Relaxed structures from a DFT study of interstitial O near the interface of amorphous Al2O3 on amorphous InGaZnO4

They can include metastable forms and reference structures, such as a clean host or a free molecule. Learned potentials proposed many of the starting structures, and made any amorphous part.

A periodic cell (Al52Ga20In20O159Zn20, charge -1, net moment 1 μB), relaxed in r2SCAN:
271
Lattice="11 0 0 0 11 0 0 0 25.6374" pbc="T T T"
O 7.592 9.485 0.228
O 0.277 9.914 0.238
Ga 8.288 3.74 0.308
In 2.57 3.956 0.488
Zn 6.885 0.239 0.624
O 5.717 7.18 0.637
Zn 3.576 0.528 0.677
Ga 5.7 5.3 1.087
O 8.968 5.324 1.059
In 10.946 6.138 1.131
In 3.586 7.517 1.077
O 1.39 7.707 1.1
In 9.421 9.089 1.094
O 5.866 3.225 1.174
O 3.843 5.393 1.298
O 3.364 9.765 1.546
O 3.075 2.206 1.602
O 9.074 2.661 1.603
Zn 10.979 2.881 1.643
O 0.402 0.962 1.743
Zn 1.494 9.63 1.824
O 0.925 4.473 2.147
O 5.704 0.293 2.204
O 9.681 7.499 2.533
Ga 5.834 2.079 2.56
O 8.86 10.531 2.575
O 6.429 5.552 2.862
Zn 8.47 5.773 2.937
Ga 10.435 0.285 3.146
O 4.381 7.703 3.074
Ga 2.878 2.013 3.402
In 4.383 9.887 3.417
Zn 8.863 2.824 3.524
O 0.461 9.694 3.485
O 1.162 6.735 3.657
O 7.194 1.97 3.796
O 4.63 2.662 3.867
Ga 1.395 4.887 3.919
Zn 5.062 4.67 3.998
Ga 10.799 7.939 3.955
O 2.953 0.323 4.052
O 9.335 4.524 4.239
O 1.666 3.008 4.311
Zn 2.974 7.119 4.291
In 6.096 7.335 4.323
In 7.558 10.909 4.315
O 6.161 9.402 4.363
O 10.122 1.456 4.518
O 3.261 5.177 4.519
Zn 1.705 10.132 4.985
O 7.965 6.908 5.074
O 3.096 8.83 5.132
Ga 5.688 2.367 5.516
O 6.221 4.152 5.527
Zn 0.073 2.966 5.575
O 10.707 8.084 5.74
O 8.899 10.14 5.728
O 0.853 4.918 5.811
O 6.562 0.856 5.984
In 8.305 4.973 5.981
O 5.082 6.815 6.133
In 2.778 4.017 6.298
O 4.084 2.285 6.532
Zn 0.348 6.526 6.731
In 8.762 8.248 6.702
O 0.998 10.688 6.682
In 9.941 0.571 6.817
O 9.63 2.718 6.973
In 3.93 8.294 6.986
Zn 2.691 0.899 7.088
O 1.438 2.551 7.088
Zn 5.624 5.41 7.422
O 9.472 6.258 7.379
O 4.175 10.388 7.375
O 1.812 7.656 7.62
O 7.394 4.519 7.823
O 7.028 8.8 7.845
In 6.354 10.827 7.757
Ga 0.874 9.267 7.894
O 3.947 4.498 7.957
O 8.364 0.456 8.298
In 8.01 2.614 8.486
Ga 4.332 2.726 8.504
O 10.158 8.938 8.504
O 6.003 1.919 8.596
In 0.233 3.083 8.718
O 10.917 0.96 8.892
Zn 8.558 5.589 9.014
O 3.242 1.215 9.066
O 4.186 8.335 9.105
O 5.878 6.114 9.324
Ga 3.826 10.241 9.278
O 1.926 9.793 9.387
O 9.462 3.878 9.565
Zn 2.264 7.612 9.624
In 6.298 8.148 9.701
O 5.622 10.455 9.916
Zn 1.483 0.627 10.009
O 1.603 3.848 10.064
Ga 10.004 7.989 10.147
In 9.377 0.19 10.185
O 8.339 7.101 10.232
O 4.513 3.407 10.353
Ga 4.707 5.267 10.436
O 0.504 6.994 10.44
Zn 6.018 1.431 10.543
O 7.945 1.756 10.6
O 3.187 6.384 10.809
Ga 2.858 2.955 11.17
O 9.697 9.435 11.272
O 10.575 1.431 11.465
O 2.227 1.315 11.633
In 9.172 3.134 11.588
In 1.27 5.391 11.664
O 3.45 9.321 11.795
Zn 7.637 6.431 12.034
Ga 4.245 7.489 12.021
O 5.956 8.441 11.986
O 5.4 5.912 12.097
O 5.256 1.224 12.27
Zn 5.092 10.32 12.257
O 10.774 4.068 12.354
O 7.987 4.622 12.419
O 2.852 4.163 12.526
Ga 0.879 1.179 12.935
O 10.148 0.25 13.2
Ga 9.861 9.255 13.194
O 8.383 7.864 13.268
Ga 2.36 9.151 13.305
Zn 4.357 4.806 13.454
O 3.242 7.397 13.541
O 0.559 8.389 13.478
Ga 6.016 1.982 13.713
O 7.887 2.196 13.826
O 0.899 5.634 13.824
Ga 6.75 8.471 13.822
O 1.725 10.816 13.869
O 5.883 3.779 14.055
Al 0.044 4.106 14.117
Al 7.734 4.085 14.081
O 6.275 10.215 14.078
O 0.769 2.459 14.254
Al 0.715 7.094 14.705
O 9.411 3.994 14.903
O 9.361 9.826 14.915
In 9.254 0.983 14.973
O 7.418 5.601 15.067
O 3.21 9.277 15.135
O 4.105 5.707 15.325
Al 3.676 7.546 15.348
O 5.739 7.622 15.254
O 5.28 1.436 15.375
Al 2.002 10.458 15.604
O 10.277 7.199 15.706
Al 6.131 10.919 15.689
O 3.024 3.405 15.76
Al 5.791 5.708 15.857
O 2.011 6.874 15.868
Al 1.357 2.517 16.009
Al 2.419 5.08 16.033
Al 8.702 6.443 15.996
O 0.649 4.25 16.082
O 7.722 0.359 16.305
O 2.207 1.015 16.305
Al 9.869 8.892 16.331
O 0.571 9.634 16.346
Al 4.557 2.771 16.373
O 10.489 1.903 16.508
O 8.192 8.11 16.471
Al 9.772 3.612 16.694
O 5.7 4.098 16.773
O 5.553 9.737 16.832
Al 6.506 8.177 16.971
O 8.889 5.177 17.247
O 8.033 2.855 17.282
O 3.987 7.681 17.323
O 6.536 6.347 17.451
Al 7.218 4.38 17.646
O 2.777 10.222 17.742
Al 7.828 1.206 17.832
O 2.511 5.201 17.826
O 4.269 1.969 17.918
Al 4.209 9.322 17.871
Al 1.062 9.613 18.048
Al 2.626 1.097 18.131
O 1.513 2.586 18.055
Al 2.708 6.881 18.283
O 10.129 9.096 18.396
O 10.3 3.533 18.509
Al 10.861 1.805 18.625
Al 1.141 4.312 18.613
O 1.363 7.982 18.583
O 6.433 0.554 18.688
O 0.824 0.199 18.818
O 9.286 0.833 18.755
O 6.722 8.499 18.752
O 0.106 5.766 18.86
Al 9.438 5.069 19.21
Al 7.187 6.79 19.181
Al 10.687 7.444 19.256
O 7.45 4.763 19.368
O 8.932 6.862 19.371
Al 5.077 1.546 19.479
Al 9.466 10.297 19.602
O 4.54 9.369 19.657
Al 6.359 9.982 19.811
O 3.307 0.931 19.895
O 3.437 6.751 19.916
O 1.857 4.25 20.325
O 0.424 1.916 20.438
O 5.971 2.823 20.447
O 5.934 6.407 20.393
O 7.99 10.179 20.495
Al 0.957 0.202 20.698
Al 4.822 7.778 20.738
Al 6.138 4.64 20.802
O 2.064 9.771 20.839
O 5.536 0.38 20.902
O 9.767 4.722 20.937
Al 3.739 10.506 20.942
Al 2.933 5.485 21.029
O 0.101 7.495 20.983
O 10.442 10.33 21.035
Al 1.283 3.004 21.459
O 6.182 8.808 21.471
O 4.352 4.58 21.622
Al 6.584 1.68 21.811
Al 0.045 5.795 21.803
Al 1.662 8.179 21.759
O 3.597 8.231 22.008
O 1.81 6.282 22.137
Al 7.589 9.626 22.128
O 8.259 2.343 22.232
O 7.186 4.859 22.306
Al 8.869 4.197 22.384
O 0.979 0.468 22.514
O 2.674 2.459 22.495
O 0.422 3.973 22.626
Al 10.597 10.236 22.848
O 3.838 10.927 22.753
Al 4.123 3.383 22.91
O 6.986 0.114 22.999
O 9.056 9.081 22.975
O 5.605 2.433 23.11
O 9.783 5.954 23.083
Al 2.445 0.856 23.305
O 0.759 8.86 23.262
O 5.023 6.434 23.593
Al 4.147 7.905 23.631
Al 6.578 5.763 23.713
Al 5.336 10.825 23.708
Al 9.276 7.472 23.762
Al 8.695 1.718 23.855
O 9.988 0.524 24.168
O 9.303 3.54 24.188
O 7.578 7.173 24.185
O 5.366 9.127 24.246
Al 0.091 3.922 24.322
O 4.051 3.494 24.675
O 2.829 8.048 24.751
O 2.141 0.532 24.966
Al 5.708 2.665 25.008
Al 1.046 8.4 25.003
O 6.687 4.602 25.087
O 5.177 0.831 25.167
O 7.494 1.952 25.163
O 0.995 5.143 25.185
O 10.258 7.678 25.226
Al 6.569 8.231 25.203
O 0.561 2.567 25.338
Al 0.437 0.739 25.511

A periodic cell (Al52Ga20In20O159Zn20, charge -1, net moment 1 μB), relaxed in r2SCAN:
271
Lattice="11 0 0 0 11 0 0 0 25.6374" pbc="T T T"
O 7.583 9.477 0.22
O 0.298 9.915 0.228
Ga 8.306 3.761 0.314
In 2.57 3.95 0.481
Zn 6.954 0.251 0.685
Zn 3.569 0.547 0.698
O 5.716 7.175 0.663
Ga 5.692 5.289 1.087
O 8.955 5.343 1.101
In 3.58 7.507 1.089
O 1.392 7.716 1.131
In 9.424 9.092 1.053
O 5.844 3.225 1.175
In 10.942 6.146 1.176
O 3.837 5.383 1.296
O 3.071 2.215 1.636
O 9.102 2.674 1.595
Zn 0.005 2.89 1.643
O 3.358 9.8 1.578
O 0.409 0.967 1.732
Zn 1.482 9.644 1.84
O 0.929 4.483 2.175
O 5.812 0.292 2.328
O 8.806 10.603 2.445
O 9.654 7.547 2.539
Ga 5.821 2.118 2.583
O 6.39 5.535 2.872
Zn 8.447 5.822 2.977
Ga 10.378 0.297 3.088
O 4.286 7.681 3.092
Ga 2.838 2.036 3.436
Zn 8.87 2.877 3.502
O 0.416 9.73 3.491
In 4.282 9.872 3.48
O 1.073 6.737 3.706
O 7.196 2.065 3.804
O 4.597 2.676 3.883
Zn 4.999 4.681 4.008
Ga 1.349 4.889 3.961
Ga 10.744 7.988 3.978
O 2.893 0.351 4.099
In 7.381 10.914 4.127
O 9.362 4.55 4.255
Zn 2.888 7.127 4.324
In 6.032 7.301 4.293
O 1.619 3.018 4.352
O 6.056 9.355 4.385
O 10.117 1.472 4.47
O 3.209 5.187 4.559
O 7.929 6.88 4.997
Zn 1.622 10.195 5.042
O 2.997 8.856 5.144
Ga 5.647 2.401 5.534
O 6.176 4.187 5.546
O 8.781 10.077 5.463
Zn 0.082 3.003 5.642
O 10.654 8.148 5.773
O 6.436 0.816 5.873
O 0.843 4.942 5.876
In 8.283 4.968 5.973
O 5.03 6.811 6.114
In 2.755 4.08 6.392
In 9.754 0.58 6.484
O 4.05 2.342 6.567
In 8.649 8.263 6.61
Zn 0.289 6.56 6.742
O 0.815 10.765 6.718
O 9.641 2.685 6.955
In 3.936 8.331 6.966
Zn 2.645 0.953 7.13
O 1.417 2.557 7.16
O 4.072 10.443 7.332
Zn 5.648 5.431 7.411
O 9.407 6.305 7.352
O 1.765 7.696 7.593
O 6.909 8.817 7.698
In 6.297 10.863 7.693
O 7.412 4.494 7.819
Ga 0.782 9.282 7.864
O 3.983 4.535 8.017
O 8.375 0.467 8.08
O 6.029 1.931 8.546
In 8.058 2.594 8.493
Ga 4.351 2.734 8.526
O 10.084 8.99 8.556
In 0.24 3.028 8.826
Zn 8.599 5.535 9.016
O 3.207 1.249 9.126
O 4.203 8.378 9.079
Ga 3.78 10.268 9.233
O 5.924 6.171 9.294
O 1.894 9.78 9.331
O 10.821 1.094 9.537
O 9.463 3.831 9.605
Zn 2.285 7.612 9.568
In 6.375 8.202 9.681
O 5.521 10.574 9.861
O 1.733 3.865 9.984
In 9.192 10.9 9.998
Ga 10.045 7.91 10.137
Zn 1.5 0.478 10.163
O 0.541 6.892 10.332
O 8.418 7.004 10.257
O 4.582 3.403 10.361
Ga 4.738 5.284 10.371
Zn 6.033 1.423 10.546
O 7.981 1.649 10.526
O 7.604 9.689 10.594
O 3.219 6.391 10.759
Ga 2.907 2.944 11.152
O 10.068 9.381 11.299
In 1.287 5.327 11.567
O 2.131 1.377 11.701
In 9.177 2.869 11.672
O 3.33 9.355 11.816
O 5.449 5.897 12.041
Zn 7.556 6.28 11.968
Ga 4.188 7.49 11.999
O 5.793 8.453 12.05
O 10.95 3.723 12.155
Zn 5.036 10.329 12.248
O 5.183 1.245 12.262
O 8.129 4.529 12.416
O 2.882 4.186 12.491
O 10.117 1.149 12.788
Ga 0.943 1.285 13.088
Ga 9.827 8.92 13.058
O 8.3 7.773 13.181
Ga 2.278 9.13 13.326
Zn 4.36 4.864 13.437
O 3.224 7.334 13.528
O 0.567 8.252 13.456
Ga 5.928 2.016 13.712
O 0.691 5.559 13.675
O 7.782 2.187 13.819
Ga 6.683 8.465 13.753
Al 0.011 3.983 13.905
O 1.502 10.761 13.944
O 5.875 3.826 14.045
Al 7.754 4.053 14.07
O 6.282 10.221 14.066
O 1.009 2.606 14.345
O 9.503 9.92 14.553
Al 0.69 6.952 14.659
In 9.298 1.042 14.786
O 9.485 3.867 14.838
O 7.473 5.575 15.046
O 3.108 9.234 15.112
O 5.751 7.616 15.231
O 4.141 5.697 15.35
Al 3.656 7.511 15.329
O 5.329 1.446 15.411
O 10.222 7.206 15.588
Al 1.942 10.433 15.674
Al 6.202 10.925 15.672
Al 5.839 5.694 15.835
O 1.991 6.77 15.794
O 3.079 3.399 15.858
Al 9.843 8.953 16.002
Al 1.399 2.528 16.109
Al 2.495 5.053 16.127
Al 8.663 6.471 16.05
O 7.848 0.274 16.241
O 2.239 1 16.322
O 10.533 1.872 16.427
Al 4.606 2.757 16.433
O 0.709 4.262 16.381
O 8.215 8.231 16.363
O 0.454 9.658 16.396
Al 9.85 3.573 16.673
O 5.748 4.104 16.796
O 5.543 9.756 16.805
Al 6.532 8.223 16.929
O 8.077 2.789 17.219
O 8.928 5.13 17.205
O 3.982 7.674 17.301
O 6.658 6.397 17.375
Al 7.292 4.3 17.628
O 2.726 10.16 17.71
Al 7.916 1.139 17.78
O 4.295 1.927 17.948
O 2.609 5.216 17.897
Al 4.2 9.32 17.852
O 1.536 2.539 18.116
Al 0.974 9.572 18.11
Al 2.634 1.044 18.166
Al 2.76 6.888 18.344
O 10.286 3.48 18.53
Al 1.135 4.32 18.504
O 1.387 7.939 18.578
O 10.203 9.082 18.621
O 6.497 0.534 18.658
Al 10.895 1.79 18.718
O 6.768 8.508 18.716
O 9.333 0.807 18.777
O 0.866 0.19 18.873
O 0.104 5.746 18.855
Al 7.211 6.789 19.144
Al 9.462 5.031 19.223
O 7.47 4.72 19.338
Al 10.699 7.424 19.286
O 8.942 6.818 19.358
Al 5.122 1.503 19.484
O 4.567 9.344 19.64
Al 9.489 10.298 19.685
Al 6.395 9.969 19.795
O 3.345 0.872 19.909
O 3.47 6.764 19.965
O 1.847 4.266 20.31
O 5.96 6.386 20.347
O 0.439 1.898 20.504
O 5.994 2.793 20.462
O 7.998 10.181 20.532
Al 0.98 0.184 20.756
Al 6.161 4.619 20.778
Al 4.858 7.761 20.754
O 5.579 0.344 20.893
O 2.069 9.742 20.864
O 9.782 4.699 20.955
Al 2.946 5.465 21.029
O 0.122 7.452 21.013
Al 3.763 10.452 20.966
O 10.442 10.37 21.123
Al 1.314 3.027 21.456
O 6.216 8.767 21.473
O 4.378 4.567 21.615
Al 6.603 1.652 21.825
Al 0.079 5.765 21.822
Al 1.676 8.156 21.781
O 3.634 8.265 22.02
O 1.856 6.275 22.164
Al 7.597 9.612 22.153
O 8.269 2.334 22.256
O 7.192 4.852 22.3
Al 8.871 4.188 22.391
O 2.7 2.455 22.485
O 1.02 0.435 22.572
O 0.47 3.988 22.644
O 3.879 10.934 22.774
Al 4.149 3.373 22.906
Al 10.617 10.229 22.901
O 6.993 0.098 23.025
O 9.063 9.071 23.012
O 5.619 2.405 23.128
O 9.802 5.932 23.102
Al 2.486 0.865 23.32
O 0.767 8.83 23.284
O 5.032 6.428 23.599
Al 4.156 7.901 23.643
Al 6.585 5.751 23.711
Al 9.288 7.453 23.772
Al 5.356 10.821 23.758
Al 8.71 1.721 23.879
O 10.003 0.532 24.202
O 9.32 3.542 24.201
O 7.588 7.154 24.199
Al 0.103 3.948 24.331
O 5.37 9.114 24.263
O 4.06 3.478 24.675
O 2.84 8.036 24.772
O 2.17 0.555 24.983
Al 5.719 2.649 25.021
Al 1.056 8.383 25.02
O 6.697 4.596 25.093
O 5.204 0.816 25.231
O 7.509 1.954 25.185
O 0.99 5.165 25.217
O 10.268 7.663 25.241
Al 6.571 8.212 25.212
O 0.595 2.588 25.339
Al 0.458 0.751 25.505

A periodic cell (Al52Ga20In20O159Zn20), relaxed in r2SCAN:
271
Lattice="11 0 0 0 11 0 0 0 25.6374" pbc="T T T"
O 7.589 9.484 0.223
O 0.286 9.92 0.242
Ga 8.299 3.75 0.307
In 2.574 3.954 0.485
O 5.713 7.185 0.648
Zn 6.942 0.248 0.682
Zn 3.558 0.54 0.679
Ga 5.697 5.3 1.072
O 8.97 5.332 1.069
In 3.585 7.517 1.08
O 1.398 7.722 1.124
In 9.424 9.099 1.061
O 5.857 3.229 1.172
In 10.949 6.15 1.15
O 3.843 5.389 1.306
O 3.075 2.207 1.621
O 9.082 2.667 1.606
Zn 10.985 2.893 1.639
O 3.355 9.807 1.583
O 0.403 0.973 1.744
Zn 1.48 9.645 1.841
O 0.922 4.481 2.157
O 5.817 0.284 2.334
O 9.645 7.536 2.525
O 8.806 10.592 2.487
Ga 5.812 2.109 2.567
O 6.401 5.558 2.857
Zn 8.445 5.813 2.926
Ga 10.379 0.306 3.106
O 4.311 7.706 3.083
Ga 2.839 2.023 3.417
Zn 8.851 2.87 3.509
O 0.404 9.723 3.483
In 4.295 9.89 3.477
O 1.072 6.736 3.681
O 7.167 2.075 3.819
O 4.592 2.681 3.862
Ga 1.338 4.893 3.936
Zn 4.991 4.691 3.957
Ga 10.736 7.975 3.961
O 2.895 0.352 4.121
O 9.339 4.558 4.236
In 7.41 10.924 4.167
O 1.628 3.021 4.327
Zn 2.89 7.132 4.278
In 6.039 7.331 4.292
O 6.05 9.393 4.442
O 10.104 1.464 4.503
O 3.204 5.197 4.526
O 7.931 6.93 5.006
Zn 1.606 10.167 5.017
O 2.985 8.841 5.132
Ga 5.68 2.407 5.49
O 6.153 4.213 5.518
O 8.79 10.104 5.548
Zn 0.068 2.973 5.592
O 10.671 8.138 5.755
O 6.536 0.871 5.924
O 0.821 4.922 5.85
In 8.256 5.018 5.932
O 5.038 6.831 6.112
In 2.754 4.041 6.311
O 4.066 2.314 6.514
In 9.81 0.555 6.596
In 8.688 8.272 6.631
Zn 0.291 6.547 6.718
O 0.865 10.735 6.72
O 9.65 2.663 6.978
In 3.876 8.298 6.956
Zn 2.68 0.914 7.064
O 1.438 2.537 7.105
O 9.402 6.312 7.344
O 4.118 10.399 7.336
Zn 5.601 5.402 7.357
O 1.754 7.671 7.615
In 6.313 10.836 7.683
O 7.388 4.506 7.771
O 6.995 8.822 7.803
Ga 0.807 9.277 7.893
O 3.937 4.51 7.972
O 8.375 0.418 8.19
In 8.005 2.614 8.413
O 5.984 1.896 8.515
Ga 4.33 2.721 8.463
O 10.101 8.984 8.548
In 0.225 3.086 8.713
Zn 8.507 5.606 8.971
O 3.246 1.209 9.078
O 4.174 8.337 9.074
Ga 3.827 10.236 9.242
O 10.883 1.083 9.258
O 5.89 6.12 9.255
O 1.92 9.769 9.362
O 9.483 3.949 9.533
Zn 2.238 7.592 9.596
In 6.284 8.156 9.657
O 5.624 10.456 9.877
Zn 1.53 0.564 10.015
O 1.659 3.884 9.989
In 9.26 0.082 10.087
Ga 9.98 7.937 10.126
O 8.296 7.099 10.221
O 4.547 3.4 10.325
Ga 4.698 5.277 10.345
O 7.883 1.851 10.412
O 0.47 6.924 10.393
Zn 5.982 1.462 10.503
O 3.19 6.381 10.77
Ga 2.883 2.994 11.117
O 9.743 9.386 11.28
In 9.136 3.144 11.507
O 2.179 1.376 11.609
In 1.216 5.305 11.588
O 3.432 9.332 11.82
O 9.512 1.057 11.972
O 5.431 5.901 12.018
Zn 7.522 6.373 11.992
Ga 4.238 7.488 11.976
O 5.941 8.444 11.96
Zn 5.099 10.317 12.245
O 5.25 1.222 12.252
O 10.96 3.591 12.278
O 2.852 4.175 12.509
O 8.127 4.639 12.464
O 10.416 0.59 12.997
Ga 1.194 1.277 13.11
Ga 9.841 9.029 13.112
O 8.346 7.79 13.239
Ga 2.373 9.116 13.346
Zn 4.376 4.827 13.426
O 0.589 8.335 13.439
O 3.279 7.34 13.513
O 0.589 5.608 13.614
Ga 5.995 1.977 13.716
Ga 6.73 8.455 13.799
O 7.846 2.16 13.891
O 5.909 3.791 13.995
Al 0.059 3.989 14.047
O 1.738 10.776 13.969
Al 7.777 4.039 14.093
O 6.285 10.202 14.071
O 0.998 2.517 14.371
Al 0.685 6.992 14.62
O 9.466 9.89 14.693
In 9.306 1.014 14.927
O 9.47 3.846 14.875
O 7.479 5.559 15.069
O 3.197 9.199 15.145
O 5.773 7.596 15.24
O 4.159 5.673 15.337
Al 3.686 7.479 15.332
O 5.326 1.425 15.401
O 10.261 7.208 15.62
O 2.004 6.758 15.728
Al 2.054 10.411 15.721
Al 6.188 10.904 15.691
O 3.093 3.396 15.846
Al 5.848 5.685 15.853
Al 8.7 6.458 16.031
Al 1.434 2.526 16.123
O 0.693 4.262 16.126
Al 2.476 5.046 16.099
Al 9.879 8.927 16.134
O 7.813 0.278 16.294
O 2.271 1.003 16.346
Al 4.615 2.743 16.429
O 8.23 8.181 16.408
O 0.529 9.646 16.377
O 10.555 1.873 16.506
Al 9.849 3.589 16.688
O 5.765 4.08 16.779
O 5.558 9.721 16.818
Al 6.551 8.192 16.957
O 8.942 5.144 17.221
O 8.092 2.8 17.259
O 3.977 7.636 17.314
O 6.628 6.366 17.41
Al 7.292 4.319 17.638
O 2.762 10.152 17.698
Al 7.889 1.154 17.823
O 2.544 5.208 17.873
Al 4.217 9.281 17.863
O 4.306 1.938 17.957
O 1.555 2.582 18.089
Al 1.014 9.577 18.095
Al 2.651 1.057 18.174
Al 2.752 6.868 18.36
O 10.331 3.511 18.519
O 10.192 9.087 18.53
Al 1.165 4.309 18.645
O 1.391 7.944 18.585
O 6.48 0.526 18.68
Al 10.895 1.787 18.659
O 6.765 8.492 18.737
O 0.889 0.201 18.836
O 9.332 0.808 18.776
O 0.127 5.748 18.891
Al 9.467 5.044 19.23
Al 7.215 6.776 19.168
Al 10.705 7.432 19.286
O 7.483 4.728 19.352
O 8.953 6.831 19.362
Al 5.119 1.504 19.5
O 4.564 9.333 19.648
Al 9.484 10.286 19.657
Al 6.389 9.958 19.812
O 3.342 0.875 19.912
O 3.472 6.736 19.973
O 1.879 4.248 20.356
O 5.962 6.38 20.37
O 0.453 1.91 20.459
O 5.998 2.792 20.467
O 8.003 10.173 20.525
Al 0.984 0.195 20.726
Al 6.165 4.614 20.797
Al 4.86 7.754 20.763
O 5.571 0.34 20.907
O 2.069 9.749 20.851
O 9.787 4.703 20.957
O 0.119 7.471 21.013
Al 3.763 10.449 20.971
Al 2.96 5.468 21.077
O 10.458 10.352 21.081
Al 1.305 2.997 21.484
O 6.216 8.772 21.476
O 4.387 4.561 21.64
Al 6.609 1.65 21.829
Al 0.071 5.778 21.829
Al 1.673 8.17 21.782
O 3.627 8.267 22.015
O 1.842 6.284 22.174
Al 7.602 9.612 22.153
O 8.274 2.333 22.251
O 7.198 4.849 22.308
Al 8.878 4.186 22.396
O 1.006 0.464 22.538
O 2.7 2.45 22.502
O 0.455 3.978 22.646
O 3.869 10.927 22.777
Al 4.151 3.36 22.919
Al 10.616 10.238 22.876
O 7.004 0.101 23.024
O 9.073 9.075 22.999
O 5.618 2.389 23.133
O 9.8 5.937 23.104
Al 2.473 0.853 23.316
O 0.777 8.858 23.28
O 5.035 6.445 23.584
Al 4.16 7.917 23.641
Al 6.586 5.761 23.708
Al 5.358 10.834 23.75
Al 9.289 7.46 23.771
Al 8.707 1.714 23.874
O 10.005 0.529 24.19
O 9.317 3.537 24.201
O 7.588 7.166 24.193
Al 0.1 3.942 24.336
O 5.376 9.128 24.257
O 4.066 3.48 24.683
O 2.842 8.054 24.767
O 2.149 0.539 24.975
Al 5.719 2.649 25.024
Al 1.057 8.401 25.016
O 6.694 4.606 25.09
O 5.202 0.816 25.233
O 7.508 1.953 25.182
O 1.002 5.16 25.203
O 10.274 7.673 25.233
Al 6.574 8.225 25.206
O 0.585 2.583 25.346
Al 0.445 0.75 25.511
